Relaxed point defects in HfCu2O3 (Cm)

Each is one defect in a periodic cell, named by the atoms that it adds and removes. Nearby atoms may have rearranged, and its site needn't be the most stable one. Unless it was free, the lattice is the bulk crystal's, which may come from another functional.

One O vacancy (Cu20Hf10O29, charge +2), loosely relaxed in r2SCAN:
59
Lattice="-7.5083 0 5.9505 0 9.862 0 -6.4907 4.931 -5.85" pbc="T T T"
O -7.469 6.78 -4.776
O -7.235 9.94 -4.837
O -7.494 12.999 -4.793
Cu -6.852 4.947 -4.549
Cu -4.62 4.993 -2.981
Cu -4.653 7.972 -2.994
Cu -7.575 9.984 -3.05
Cu -7.415 6.854 -2.932
Cu -4.58 11.805 -2.948
Cu -7.421 12.932 -2.937
Cu -10.118 7.841 -2.773
O -5.012 4.946 -1.169
O -10.632 4.955 -1.162
O -1.659 6.889 -1.228
O -4.5 7.899 -1.174
O -2.234 9.902 -1.227
O -7.772 9.987 -1.232
O -1.76 3.06 -1.096
O -7.266 6.93 -1.119
O -10.072 11.906 -1.097
O -4.457 11.861 -1.125
O -7.283 12.879 -1.105
O -9.999 7.773 -0.871
Hf -11.427 6.549 -0.177
Hf -2.766 8.229 -0.182
Hf -8.246 8.441 -0.163
Hf -5.549 3.31 -0.079
Hf -5.566 6.576 -0.074
Hf -2.79 1.595 -0.032
Hf -0.057 3.404 -0.045
Hf -8.396 11.541 -0.029
Hf -11.216 13.218 -0.035
O -3.527 9.829 1.049
O -6.308 4.981 1.147
O -3.773 6.779 1.068
O -12.202 8.032 1.111
O -6.622 8.058 1.088
O -9.028 9.883 1.099
O -6.586 11.705 1.07
O -3.82 3.049 1.204
O -9.451 3.112 1.184
O -11.773 5.024 1.151
O -12.181 11.751 1.163
Cu -8.112 4.408 1.331
Cu -3.265 4.905 1.333
Cu -5.691 9.882 1.274
Cu -11.573 9.89 1.352
Cu -6.579 1.873 2.896
Cu -3.73 6.887 2.924
Cu -6.432 8.019 2.927
Cu -3.762 9.852 2.889
Cu -9.446 9.953 2.902
Cu -9.479 3.106 3.043
Cu -6.439 5.102 3.012
Cu -9.007 5.509 3.419
O -6.58 1.978 4.71
O -6.819 4.971 4.8
O -6.4 7.959 4.758
Hf -7.487 6.628 5.858

One O vacancy (Cu20Hf10O29, charge +1, atomic moments summing to 0.7 μB), loosely relaxed in r2SCAN:
59
Lattice="-7.5083 0 5.9505 0 9.862 0 -6.4907 4.931 -5.85" pbc="T T T"
O -7.466 6.768 -4.783
O -7.178 9.889 -4.807
O -7.478 12.96 -4.779
Cu -6.81 4.93 -4.55
Cu -4.636 4.938 -2.97
Cu -4.502 7.899 -2.976
Cu -7.543 9.939 -3.01
Cu -7.408 6.858 -2.941
Cu -10.185 11.782 -2.908
Cu -4.602 11.832 -2.946
Cu -7.394 12.878 -2.922
Cu -10.1 7.82 -2.782
O -4.984 4.923 -1.15
O -1.664 6.923 -1.206
O -4.453 7.861 -1.152
O -7.79 9.943 -1.186
O -2.241 9.883 -1.217
O -1.717 3.012 -1.129
O -10.599 4.931 -1.113
O -7.241 6.934 -1.124
O -10.069 11.85 -1.084
O -4.46 11.875 -1.121
O -7.279 12.844 -1.089
O -9.986 7.756 -0.897
Hf -2.777 1.608 -0.062
Hf -5.555 6.55 -0.068
Hf -2.756 8.241 -0.12
Hf -8.257 8.383 -0.101
Hf -5.573 3.307 -0.042
Hf -11.323 6.503 -0.047
Hf -8.401 11.54 0.023
Hf -11.208 13.169 -0.024
O -9.423 3.146 1.143
O -11.923 4.929 1.14
O -6.367 4.958 1.089
O -3.76 6.754 1.092
O -12.181 8.024 1.143
O -6.559 8.066 1.086
O -3.498 9.845 1.086
O -9.011 9.868 1.127
O -6.58 11.694 1.114
O -3.81 3.036 1.2
Cu -8.422 4.905 1.185
O -12.2 11.725 1.164
Cu -5.677 9.878 1.301
Cu -3.246 4.879 1.359
Cu -11.63 9.885 1.399
Cu -6.507 1.857 2.944
Cu -6.641 5.029 2.933
Cu -9.234 6.295 2.931
Cu -6.499 7.952 2.927
Cu -3.736 9.847 2.93
Cu -9.46 9.882 2.912
Cu -9.387 3.254 3
O -6.892 4.934 4.747
O -6.391 7.897 4.749
O -6.449 1.95 4.765
Hf -7.507 6.57 5.825
Hf -7.535 3.363 5.866

One Cu vacancy (Cu19Hf10O30, charge -1), loosely relaxed in r2SCAN:
59
Lattice="-7.5083 0 5.9505 0 9.862 0 -6.4907 4.931 -5.85" pbc="T T T"
O -7.557 6.917 -4.758
O -7.138 9.862 -4.794
O -7.563 12.807 -4.752
Cu -4.587 4.928 -2.979
Cu -7.532 9.871 -2.995
Cu -7.422 6.926 -2.947
Cu -10.183 7.933 -2.909
Cu -4.567 7.919 -2.945
Cu -10.196 11.782 -2.906
Cu -4.578 11.797 -2.948
Cu -7.408 12.79 -2.942
O -1.665 2.941 -1.192
O -10.632 4.933 -1.166
O -5.004 4.932 -1.19
O -1.664 6.924 -1.19
O -7.824 9.863 -1.176
O -2.193 9.864 -1.187
O -7.26 6.919 -1.126
O -10.071 7.882 -1.086
O -4.451 7.869 -1.124
O -10.067 11.841 -1.086
O -4.447 11.857 -1.128
O -7.26 12.804 -1.12
Hf -5.57 3.319 -0.075
Hf -5.573 6.544 -0.072
Hf -8.377 8.25 -0.051
Hf -2.736 1.61 -0.047
Hf -11.193 6.532 -0.009
Hf -2.737 8.255 -0.049
Hf -8.376 11.475 -0.044
Hf -11.19 13.191 -0.014
O -6.57 1.84 1.112
O -9.352 3.099 1.112
O -3.797 3.102 1.099
O -6.261 4.932 1.097
O -9.357 6.776 1.115
O -3.8 6.768 1.102
O -6.577 8.022 1.112
O -9.032 9.862 1.127
O -3.459 9.865 1.081
O -11.712 4.929 1.181
O -12.166 8.026 1.16
O -12.16 11.693 1.157
Cu -3.151 4.938 1.32
Cu -5.944 9.861 1.349
Cu -8.719 4.941 1.355
Cu -11.543 9.858 1.408
Cu -6.641 4.942 2.911
Cu -9.41 9.869 2.941
Cu -3.843 9.873 2.876
Cu -6.501 1.923 2.96
Cu -9.279 3.006 2.95
Cu -9.299 6.861 2.955
Cu -6.495 7.931 2.96
O -6.961 4.933 4.723
O -6.376 1.971 4.781
O -6.379 7.893 4.783
Hf -7.509 3.299 5.86
Hf -7.51 6.566 5.865

One Hf vacancy (Cu20Hf9O30, charge -4), loosely relaxed in r2SCAN:
59
Lattice="-7.5083 0 5.9505 0 9.862 0 -6.4907 4.931 -5.85" pbc="T T T"
O -7.481 13.001 -4.785
O -7.667 6.667 -4.668
O -7.249 10.177 -4.646
Cu -6.93 4.95 -4.513
Cu -4.726 4.95 -3.005
Cu -4.626 11.746 -2.952
Cu -10.164 4.979 -2.884
Cu -7.499 6.848 -2.883
Cu -4.417 7.932 -2.922
Cu -7.442 10.076 -2.854
Cu -10.197 11.769 -2.903
Cu -7.418 12.855 -2.942
O -1.987 3.164 -1.193
O -5.033 4.94 -1.186
O -1.716 6.936 -1.151
O -2.263 9.829 -1.204
O -10.437 4.931 -1.062
O -7.26 6.951 -1.078
O -10.092 7.893 -1.099
O -4.477 7.872 -1.114
O -7.759 9.858 -1.073
O -4.565 11.738 -1.124
O -10.086 11.81 -1.081
O -7.322 12.831 -1.113
Hf -2.664 1.683 -0.179
Hf -5.578 3.282 -0.108
Hf -11.364 6.609 -0.059
Hf -11.197 13.223 -0.05
Hf -5.569 6.556 -0.014
Hf -8.431 8.229 0.01
Hf -2.798 8.246 0.004
Hf -8.396 11.463 0
O -6.249 4.9 1.047
O -9.387 3.077 1.138
O -3.825 3.073 1.07
Cu -2.316 4.238 1.083
O -11.838 4.929 1.149
O -9.297 6.733 1.137
O -3.873 6.865 1.132
O -6.613 8.045 1.123
O -9.034 9.865 1.145
O -3.572 9.865 1.098
O -12.184 11.718 1.142
O -6.604 11.703 1.063
O -11.89 8.025 1.235
Cu -5.564 9.814 1.311
Cu -11.818 9.863 1.286
Cu -8.733 4.913 1.367
Cu -6.56 4.959 2.846
Cu -6.521 1.754 2.893
Cu -3.723 2.952 2.923
Cu -9.505 9.83 2.927
Cu -9.415 3.104 2.984
Cu -9.306 6.865 2.976
Cu -6.526 8.045 2.97
O -6.758 5.132 4.598
O -6.393 1.644 4.655
O -6.414 8.03 4.799
Hf -7.48 6.45 5.763

One Hf vacancy (Cu20Hf9O30, charge -3, atomic moments summing to 1 μB), loosely relaxed in r2SCAN:
59
Lattice="-7.5083 0 5.9505 0 9.862 0 -6.4907 4.931 -5.85" pbc="T T T"
O -7.462 12.992 -4.772
O -7.707 6.645 -4.666
O -7.239 10.179 -4.675
Cu -6.909 4.944 -4.503
Cu -4.715 4.969 -2.994
Cu -4.608 11.771 -2.952
Cu -10.202 4.96 -2.892
Cu -7.508 6.823 -2.886
Cu -4.405 7.921 -2.918
Cu -7.546 10.075 -2.91
Cu -10.202 11.813 -2.887
Cu -7.408 12.808 -2.94
O -5.024 4.932 -1.179
O -2.246 9.785 -1.208
O -10.451 4.955 -1.064
O -1.699 6.919 -1.15
O -7.248 6.955 -1.089
O -4.463 7.844 -1.109
O -10.095 7.895 -1.118
O -7.834 9.874 -1.122
O -4.563 11.718 -1.126
O -10.066 11.865 -1.063
O -7.301 12.804 -1.115
O -2.053 3.233 -1.04
Hf -2.714 1.58 -0.168
Hf -5.57 3.284 -0.1
Hf -11.384 6.637 -0.072
Hf -5.575 6.55 -0.002
Hf -8.431 8.225 -0.006
Hf -2.795 8.191 0.011
Hf -8.398 11.471 0.024
Hf -11.17 13.258 -0.014
Cu -2.177 4.156 0.745
O -6.246 4.888 1.047
O -3.793 3.075 1.064
O -9.294 6.742 1.133
O -3.863 6.832 1.148
O -6.603 8.054 1.117
O -3.581 9.845 1.084
O -9.009 9.858 1.149
O -12.172 11.735 1.146
O -6.593 11.697 1.078
O -9.385 3.065 1.233
O -11.848 4.96 1.158
O -11.886 8.044 1.242
Cu -11.814 9.879 1.295
Cu -5.604 9.853 1.281
Cu -8.811 4.914 1.374
Cu -6.568 4.942 2.843
Cu -6.549 1.769 2.915
Cu -3.714 2.969 2.906
Cu -9.474 9.803 2.926
Cu -9.308 6.868 2.975
Cu -6.487 8.061 2.966
Cu -9.42 3.19 3.107
O -6.77 5.122 4.594
O -6.436 1.673 4.677
O -6.375 8.037 4.799
Hf -7.437 6.482 5.732

One interstitial O atom (Cu20Hf10O31, charge -2), loosely relaxed in r2SCAN:
61
Lattice="-7.5083 0 5.9505 0 9.862 0 -6.4907 4.931 -5.85" pbc="T T T"
O -7.666 6.734 -4.755
O -7.192 9.85 -4.802
O -7.449 12.947 -4.808
O -5.185 7.564 -4.632
Cu -6.885 4.958 -4.498
Cu -4.719 4.964 -3.012
Cu -7.607 9.816 -3
Cu -4.639 11.814 -2.971
Cu -7.324 12.873 -2.972
Cu -7.509 6.878 -2.899
Cu -4.839 7.814 -2.887
Cu -10.151 11.82 -2.939
O -1.724 2.853 -1.178
O -5.008 5.029 -1.203
O -1.656 6.892 -1.198
O -9.947 7.666 -1.235
O -7.943 9.842 -1.196
O -2.191 9.827 -1.223
O -4.535 11.825 -1.158
O -7.221 12.905 -1.154
O -10.685 4.997 -1.143
O -7.297 6.992 -1.083
O -4.485 7.961 -1.11
O -10.033 11.883 -1.128
Hf -2.864 1.538 -0.102
Hf -5.53 3.41 -0.089
Hf -5.651 6.64 -0.063
Hf -2.768 8.219 -0.11
Hf -8.293 11.517 -0.12
Hf -11.166 13.26 -0.08
Hf -8.533 8.295 0.118
Hf -11.167 6.723 0.168
O -3.751 3.128 1.017
O -10.4 8.485 1.015
O -6.495 1.994 1.094
O -9.429 2.953 1.12
O -6.196 4.986 1.111
O -9.11 6.458 1.075
O -3.761 6.782 1.078
O -6.573 8.074 1.138
O -3.467 9.806 1.075
O -12.207 11.718 1.145
O -11.785 4.914 1.165
Cu -11.286 10.082 1.234
Cu -8.653 4.669 1.282
Cu -3.157 4.954 1.307
O -8.471 10.073 1.272
Cu -6.044 9.953 1.457
Cu -3.578 2.868 2.836
Cu -6.385 2.087 2.941
Cu -6.635 4.94 2.914
Cu -9.102 6.678 2.923
Cu -3.893 9.919 2.885
Cu -9.334 2.855 2.957
Cu -6.502 7.935 2.966
Cu -9.091 9.979 2.998
O -6.95 4.893 4.735
O -6.293 2.114 4.753
O -6.381 7.855 4.78
Hf -7.485 6.497 5.844
Hf -7.562 3.25 5.859

One interstitial Cu atom (Cu21Hf10O30, charge +1), loosely relaxed in r2SCAN:
61
Lattice="-7.5083 0 5.9505 0 9.862 0 -6.4907 4.931 -5.85" pbc="T T T"
O -7.292 9.858 -4.862
O -7.593 6.788 -4.839
O -7.591 12.936 -4.844
Cu -7.087 4.933 -4.352
Cu -4.849 4.929 -3.073
Cu -7.552 7.031 -3.006
Cu -4.676 7.906 -3.01
Cu -7.597 9.858 -3.035
Cu -4.683 11.793 -3.012
Cu -7.543 12.691 -3.01
Cu -7.863 4.931 -1.705
O -2.34 9.857 -1.274
O -1.769 2.942 -1.228
O -10.627 4.926 -1.168
O -5.182 4.927 -1.247
O -7.428 6.813 -1.163
O -1.766 6.908 -1.229
O -4.59 7.845 -1.188
O -10.168 7.884 -1.153
O -7.895 9.859 -1.217
O -10.163 11.832 -1.158
O -4.586 11.868 -1.192
O -7.432 12.906 -1.165
Hf -2.878 1.615 -0.172
Hf -2.878 8.237 -0.177
Hf -5.661 3.31 -0.052
Hf -11.29 6.541 -0.078
Hf -8.498 8.267 -0.075
Hf -8.498 11.451 -0.07
Hf -11.288 13.172 -0.083
Hf -5.66 6.538 -0.043
O -3.87 3.092 1.034
O -3.862 6.751 1.03
O -6.687 8.056 1.015
O -3.587 9.857 1.028
O -6.682 11.655 1.011
O -9.481 3.081 1.073
O -11.944 4.925 1.075
O -6.346 4.923 1.074
O -9.479 6.773 1.071
O -12.288 8.01 1.099
O -9.174 9.858 1.058
O -12.281 11.7 1.096
Cu -3.106 4.918 1.198
Cu -5.636 9.845 1.221
Cu -8.875 4.928 1.281
Cu -11.72 9.854 1.344
Cu -6.599 1.843 2.865
Cu -9.388 2.975 2.905
Cu -3.756 3.029 2.88
Cu -6.768 4.918 2.857
Cu -9.398 6.848 2.905
Cu -3.771 6.813 2.876
Cu -6.584 8 2.866
Cu -9.562 9.864 2.86
Cu -3.709 9.863 2.891
O -6.471 1.966 4.69
O -7.045 4.926 4.668
O -6.472 7.885 4.693
Hf -7.58 3.302 5.77
Hf -7.579 6.549 5.775

One interstitial Hf atom (Cu20Hf11O30, charge +4), loosely relaxed in r2SCAN:
61
Lattice="-7.5083 0 5.9505 0 9.862 0 -6.4907 4.931 -5.85" pbc="T T T"
O -7.416 6.755 -4.782
O -7.116 9.836 -4.793
O -7.418 12.923 -4.801
Cu -6.851 4.908 -4.571
Cu -5.52 9.93 -3.468
Cu -4.721 4.872 -3.027
Cu -4.382 7.9 -3.036
Cu -7.821 9.8 -2.986
Cu -4.31 11.872 -3.03
Cu -7.318 12.811 -2.96
Cu -7.399 6.849 -2.937
Cu -10.273 11.575 -2.85
Cu -10.262 8.121 -2.846
O -1.656 2.98 -1.182
O -5.042 4.907 -1.215
O -1.655 6.832 -1.217
O -4.405 7.815 -1.21
O -2.194 9.851 -1.192
O -4.388 11.899 -1.194
O -10.491 4.909 -1.145
O -7.283 6.891 -1.121
O -7.878 9.824 -1.126
O -7.254 12.763 -1.141
O -10.236 8.231 -0.965
O -10.224 11.464 -0.962
Hf -2.763 1.592 -0.072
Hf -5.525 3.294 -0.094
Hf -5.538 6.537 -0.114
Hf -2.76 8.226 -0.104
Hf -11.121 6.461 -0.007
Hf -8.26 8.168 0.041
Hf -11.102 9.839 0.044
Hf -8.238 11.466 -0.007
Hf -11.146 13.219 -0.042
O -9.375 3.078 1.078
O -3.772 3.067 1.133
O -11.842 4.897 1.12
O -6.215 4.944 1.141
O -9.385 6.772 1.062
O -3.77 6.776 1.12
O -6.52 8.017 1.114
O -12.019 8.203 1.07
O -3.496 9.835 1.051
O -9.302 9.851 1.077
O -12.01 11.484 1.077
O -6.514 11.634 1.106
Cu -3.243 4.926 1.182
Cu -8.059 4.458 1.265
Cu -5.722 9.823 1.281
Cu -9.336 3.003 2.943
Cu -9.277 6.761 2.898
Cu -3.739 9.841 2.886
Cu -9.5 9.877 2.936
Cu -6.4 1.875 2.957
Cu -6.235 4.946 3.017
Cu -6.403 7.908 2.956
O -6.319 1.973 4.786
O -6.335 7.847 4.785
O -6.463 4.912 4.908
Hf -7.522 3.219 5.822
Hf -7.54 6.584 5.813

One interstitial Hf atom (Cu20Hf11O30, charge +3, atomic moments summing to 0.8 μB), loosely relaxed in r2SCAN:
61
Lattice="-7.5083 0 5.9505 0 9.862 0 -6.4907 4.931 -5.85" pbc="T T T"
O -7.409 6.745 -4.805
O -6.99 9.83 -4.788
O -7.414 12.914 -4.809
Cu -6.822 4.899 -4.592
Cu -5.249 9.821 -3.357
Cu -4.712 4.928 -3.021
Cu -7.326 6.828 -2.96
Cu -4.301 7.714 -3.043
Cu -7.645 9.846 -3.015
Cu -4.363 11.948 -3.033
Cu -7.32 12.854 -2.961
Cu -10.316 8.132 -2.806
Cu -10.305 11.572 -2.813
O -1.655 2.973 -1.191
O -10.461 4.91 -1.165
O -5.062 4.913 -1.203
O -1.639 6.831 -1.231
O -4.374 7.74 -1.19
O -7.839 9.843 -1.17
O -2.239 9.844 -1.188
O -4.389 11.946 -1.176
O -7.262 6.901 -1.142
O -7.266 12.795 -1.141
O -10.259 8.274 -0.921
O -10.254 11.435 -0.917
Hf -2.761 1.591 -0.083
Hf -5.542 3.301 -0.068
Hf -5.545 6.541 -0.079
Hf -2.745 8.215 -0.109
Hf -11.155 13.22 -0.076
Hf -11.113 6.469 -0.05
Hf -8.276 8.193 -0.008
Hf -8.264 11.465 -0.034
Hf -11.13 9.843 0.294
O -9.355 6.753 1.035
O -12.08 8.026 1.04
O -12.087 11.657 1.035
O -9.379 3.09 1.071
O -11.84 4.91 1.107
O -6.54 8.049 1.084
O -3.497 9.829 1.053
O -9.232 9.851 1.078
O -6.538 11.622 1.076
O -3.778 3.06 1.167
O -6.225 4.948 1.169
O -3.765 6.765 1.157
Cu -5.617 9.834 1.23
Cu -8.099 4.52 1.303
Cu -3.248 4.912 1.257
Cu -6.393 1.867 2.917
Cu -9.351 3.019 2.937
Cu -9.285 6.722 2.879
Cu -6.406 7.954 2.921
Cu -3.704 9.834 2.882
Cu -10.181 9.865 2.882
Cu -6.193 4.936 3.05
O -6.325 1.939 4.731
O -6.357 7.893 4.735
O -6.411 4.907 4.941
Hf -7.491 3.209 5.795
Hf -7.502 6.584 5.797

O in place of one Cu atom (Cu19Hf10O31, charge -1, atomic moments summing to 1.9 μB), loosely relaxed in r2SCAN:
60
Lattice="-7.5083 0 5.9505 0 9.862 0 -6.4907 4.931 -5.85" pbc="T T T"
O -7.544 6.929 -4.804
O -7.114 9.858 -4.811
O -7.549 12.788 -4.801
Cu -4.567 4.94 -2.99
Cu -7.433 6.64 -2.969
Cu -4.495 7.906 -2.986
Cu -7.538 9.861 -3.025
Cu -4.5 11.827 -2.982
Cu -7.432 13.089 -2.968
O -8.243 4.934 -2.823
O -1.652 2.947 -1.233
O -10.667 4.929 -1.181
O -5.011 4.93 -1.204
O -1.651 6.91 -1.232
O -7.189 6.991 -1.156
O -4.405 7.822 -1.171
O -7.835 9.861 -1.217
O -2.145 9.861 -1.207
O -4.407 11.894 -1.168
O -7.193 12.733 -1.152
O -10.046 7.868 -1.117
O -10.045 11.848 -1.113
Hf -2.713 1.616 -0.088
Hf -5.558 3.309 -0.076
Hf -5.557 6.551 -0.076
Hf -2.715 8.243 -0.09
Hf -8.349 8.253 -0.067
Hf -8.349 11.467 -0.064
Hf -11.165 6.538 -0.035
Hf -11.163 13.183 -0.036
O -3.598 9.862 0.97
O -9.329 3.101 1.077
O -3.776 3.09 1.084
O -6.266 4.931 1.072
O -9.331 6.761 1.077
O -3.78 6.782 1.089
O -12.153 8.026 1.13
O -6.563 8.051 1.092
O -9.009 9.859 1.108
O -12.15 11.698 1.133
O -6.562 11.668 1.091
O -11.689 4.929 1.166
Cu -8.651 4.933 1.288
Cu -3.155 4.939 1.294
Cu -5.582 9.864 1.293
Cu -11.544 9.862 1.375
Cu -3.636 0.018 2.882
Cu -6.475 1.855 2.929
Cu -9.26 3.019 2.909
Cu -3.697 3.017 2.922
Cu -6.623 4.947 2.886
Cu -9.274 6.836 2.91
Cu -3.708 6.84 2.929
Cu -6.456 7.979 2.929
Cu -9.386 9.866 2.916
O -6.934 4.931 4.694
O -6.364 1.963 4.753
O -6.362 7.89 4.756
Hf -7.494 3.304 5.833
Hf -7.495 6.554 5.839

O in place of one Cu atom (Cu19Hf10O31, charge -3), loosely relaxed in r2SCAN:
60
Lattice="-7.5083 0 5.9505 0 9.862 0 -6.4907 4.931 -5.85" pbc="T T T"
O -7.527 6.932 -4.77
O -7.124 9.846 -4.841
O -7.608 12.73 -4.799
Cu -7.612 9.931 -3.05
Cu -7.376 6.964 -2.964
Cu -4.527 7.875 -2.974
Cu -4.585 11.644 -2.954
Cu -4.345 5.125 -2.896
Cu -10.146 11.866 -2.864
Cu -7.588 12.855 -2.946
O -5.583 3.487 -2.56
O -1.709 6.891 -1.272
O -1.708 2.946 -1.198
O -10.701 4.909 -1.194
O -10.075 7.894 -1.194
O -7.899 9.928 -1.214
O -2.117 9.884 -1.165
O -7.236 6.978 -1.145
O -4.479 7.978 -1.128
O -7.576 13.002 -1.055
O -4.608 5.158 -0.98
O -4.489 11.543 -1.049
O -10.177 11.826 -1.034
Hf -5.584 3.355 -0.567
Hf -11.189 6.543 -0.072
Hf -8.416 8.292 -0.101
Hf -2.725 8.266 -0.109
Hf -2.768 1.611 -0.006
Hf -5.562 6.631 -0.03
Hf -8.434 11.535 -0.025
Hf -11.265 13.198 0.033
O -6.368 4.947 0.949
O -6.564 1.912 0.979
O -3.842 3.166 0.967
O -9.367 6.758 1.005
O -9.461 3.125 1.133
O -3.829 6.891 1.15
O -12.192 8.004 1.102
O -6.623 8.112 1.118
O -3.388 9.844 1.102
O -9.077 9.853 1.122
O -12.227 11.662 1.089
Cu -8.413 4.899 1.181
O -11.684 4.999 1.168
Cu -3.327 5.004 1.289
Cu -6.008 9.952 1.261
Cu -11.567 9.837 1.484
Cu -6.418 2.053 2.828
Cu -3.79 3.059 2.825
Cu -6.559 4.875 2.826
Cu -9.465 6.68 2.868
Cu -3.879 9.81 2.86
Cu -9.483 9.913 2.937
Cu -9.362 3.072 2.951
Cu -6.521 8.041 2.958
O -6.947 4.926 4.644
O -6.366 2.021 4.674
O -6.458 7.953 4.782
Hf -7.516 3.305 5.804
Hf -7.548 6.545 5.812

O in place of one Cu atom (Cu19Hf10O31, charge -2, atomic moments summing to 1 μB), loosely relaxed in r2SCAN:
60
Lattice="-7.5083 0 5.9505 0 9.862 0 -6.4907 4.931 -5.85" pbc="T T T"
O -7.546 6.938 -4.767
O -7.121 9.854 -4.834
O -7.601 12.741 -4.801
Cu -7.396 6.959 -2.959
Cu -4.574 7.907 -2.964
Cu -7.602 9.894 -3.046
Cu -4.596 11.687 -2.969
Cu -7.524 12.859 -2.956
Cu -4.446 5.071 -2.897
Cu -10.169 11.863 -2.872
O -5.67 3.563 -2.606
O -1.697 6.901 -1.269
O -1.708 2.95 -1.197
O -10.687 4.92 -1.194
O -10.074 7.886 -1.189
O -7.895 9.921 -1.215
O -2.144 9.893 -1.179
O -7.23 6.951 -1.14
O -4.477 7.943 -1.133
O -4.495 11.613 -1.079
O -10.143 11.84 -1.053
O -7.545 12.938 -1.085
O -4.636 5.126 -1.006
Hf -5.604 3.356 -0.502
Hf -11.188 6.546 -0.067
Hf -8.407 8.278 -0.112
Hf -2.724 8.271 -0.116
Hf -2.774 1.622 -0.011
Hf -5.564 6.623 -0.013
Hf -8.433 11.507 0.006
Hf -11.243 13.205 0.018
O -6.563 1.917 0.996
O -3.862 3.165 0.975
O -6.364 4.926 0.952
O -9.365 6.761 1.023
O -9.441 3.122 1.13
O -3.815 6.881 1.147
O -12.189 8.002 1.126
O -6.611 8.108 1.115
O -9.083 9.834 1.118
O -3.397 9.845 1.092
O -12.209 11.673 1.086
Cu -8.422 4.91 1.195
O -11.681 4.993 1.179
Cu -3.307 4.995 1.287
Cu -6.004 9.951 1.264
Cu -11.578 9.848 1.457
Cu -3.799 3.057 2.832
Cu -6.56 4.869 2.832
Cu -6.436 2.048 2.85
Cu -9.34 3.056 2.949
Cu -9.383 6.754 2.872
Cu -3.879 9.835 2.855
Cu -9.466 9.896 2.932
Cu -6.515 8.034 2.957
O -6.945 4.924 4.649
O -6.369 2.02 4.694
O -6.436 7.944 4.778
Hf -7.522 3.305 5.811
Hf -7.534 6.541 5.805

O in place of one Hf atom (Cu20Hf9O31, charge -2), loosely relaxed in r2SCAN:
60
Lattice="-7.5083 0 5.9505 0 9.862 0 -6.4907 4.931 -5.85" pbc="T T T"
O -7.45 12.907 -4.772
O -7.678 6.624 -4.709
O -7.279 10.066 -4.665
Cu -7.018 4.893 -4.493
Cu -4.763 4.915 -3.007
Cu -7.472 6.866 -2.927
Cu -4.398 7.948 -2.907
Cu -7.447 10.01 -2.859
Cu -4.707 11.792 -2.897
Cu -7.377 12.798 -2.912
O -2.165 3.049 -1.299
O -5.057 4.902 -1.177
O -10.758 5.031 -1.156
O -2.235 9.77 -1.193
O -1.671 6.835 -1.135
O -7.225 6.98 -1.119
O -4.454 7.823 -1.114
O -10.017 7.857 -1.081
O -7.777 9.913 -1.072
O -4.664 11.64 -1.07
O -10.133 11.827 -1.083
O -7.365 12.838 -1.084
Hf -2.735 1.606 -0.163
Hf -5.6 3.252 -0.112
Hf -11.244 13.25 -0.074
Hf -5.564 6.534 -0.029
Hf -2.803 8.196 0.002
Hf -8.355 8.277 -0.018
Hf -8.455 11.499 0.027
Hf -11.155 6.661 0.154
O -3.874 3.031 1.094
O -9.451 3.207 1.057
Cu -2.386 4.185 1.112
O -6.308 4.911 1.1
O -11.898 4.977 1.131
O -9.305 6.703 1.121
O -3.865 6.803 1.124
O -6.584 8.029 1.115
O -3.626 9.781 1.07
O -6.651 11.71 1.128
O -9.035 9.871 1.159
O -12.223 11.8 1.192
Cu -8.336 4.905 1.336
O -11.77 8.134 1.273
Cu -5.73 9.902 1.269
Cu -11.691 9.978 1.386
Cu -6.445 2.126 2.92
Cu -3.717 2.936 2.944
Cu -9.54 3.212 2.894
Cu -6.386 4.944 2.941
Cu -3.776 6.788 2.945
Cu -6.51 7.909 2.943
Cu -9.479 9.799 2.941
Cu -3.876 9.91 2.901
Cu -9.272 6.756 2.984
O -6.292 2.417 4.723
O -6.536 4.853 4.772
O -6.422 7.811 4.754
O -7.141 3.493 5.163
Hf -7.521 6.451 5.904

O in place of one Hf atom (Cu20Hf9O31, charge -4), loosely relaxed in r2SCAN:
60
Lattice="-7.5083 0 5.9505 0 9.862 0 -6.4907 4.931 -5.85" pbc="T T T"
O -7.207 10.136 -4.758
O -7.435 12.898 -4.825
Cu -6.948 4.864 -4.553
O -7.682 6.586 -4.618
Cu -7.315 12.759 -2.965
Cu -4.793 4.931 -2.946
Cu -7.427 10.053 -2.935
Cu -4.686 11.676 -2.916
Cu -10.214 4.947 -2.824
Cu -7.478 6.725 -2.833
Cu -4.346 7.883 -2.835
Cu -10.265 11.724 -2.837
O -2.291 9.785 -1.186
O -1.942 3.122 -1.131
O -5.09 4.919 -1.127
O -1.909 6.876 -1.087
O -10.101 7.85 -1.085
O -7.802 9.822 -1.134
O -4.563 11.737 -1.08
O -7.297 12.789 -1.112
O -10.496 4.885 -1.006
O -7.272 6.868 -1.027
O -4.518 7.853 -1.027
O -10.095 11.823 -1.033
O -12.543 9.942 -0.821
Hf -2.671 1.633 -0.147
Hf -5.591 3.268 -0.03
Hf -11.356 6.565 -0.027
Hf -8.43 8.197 0.014
Hf -8.396 11.427 -0.019
Hf -5.586 6.518 0.086
Hf -2.816 8.225 0.097
Hf -11.241 13.162 0.051
Cu -2.296 4.214 1.013
O -3.804 3.05 1.095
O -6.636 8.035 1.144
Cu -11.925 9.785 1.057
O -6.633 11.677 1.104
O -9.386 3.006 1.195
O -11.879 4.908 1.208
O -9.309 6.701 1.159
O -3.888 6.85 1.209
O -9.034 9.831 1.154
O -3.601 9.862 1.163
O -12.225 11.673 1.186
Cu -8.884 4.85 1.324
O -6.089 4.853 1.252
O -11.829 7.966 1.339
Cu -5.603 9.825 1.363
Cu -6.544 1.773 2.938
Cu -9.502 9.815 2.943
Cu -9.409 3.009 3.039
Cu -3.814 3.04 2.951
Cu -9.408 6.781 3.031
Cu -6.496 8.072 2.996
Cu -6.105 4.866 3.187
O -7.695 5.879 3.456
O -6.392 1.69 4.701
O -6.437 8.016 4.844
Hf -7.51 6.348 5.525
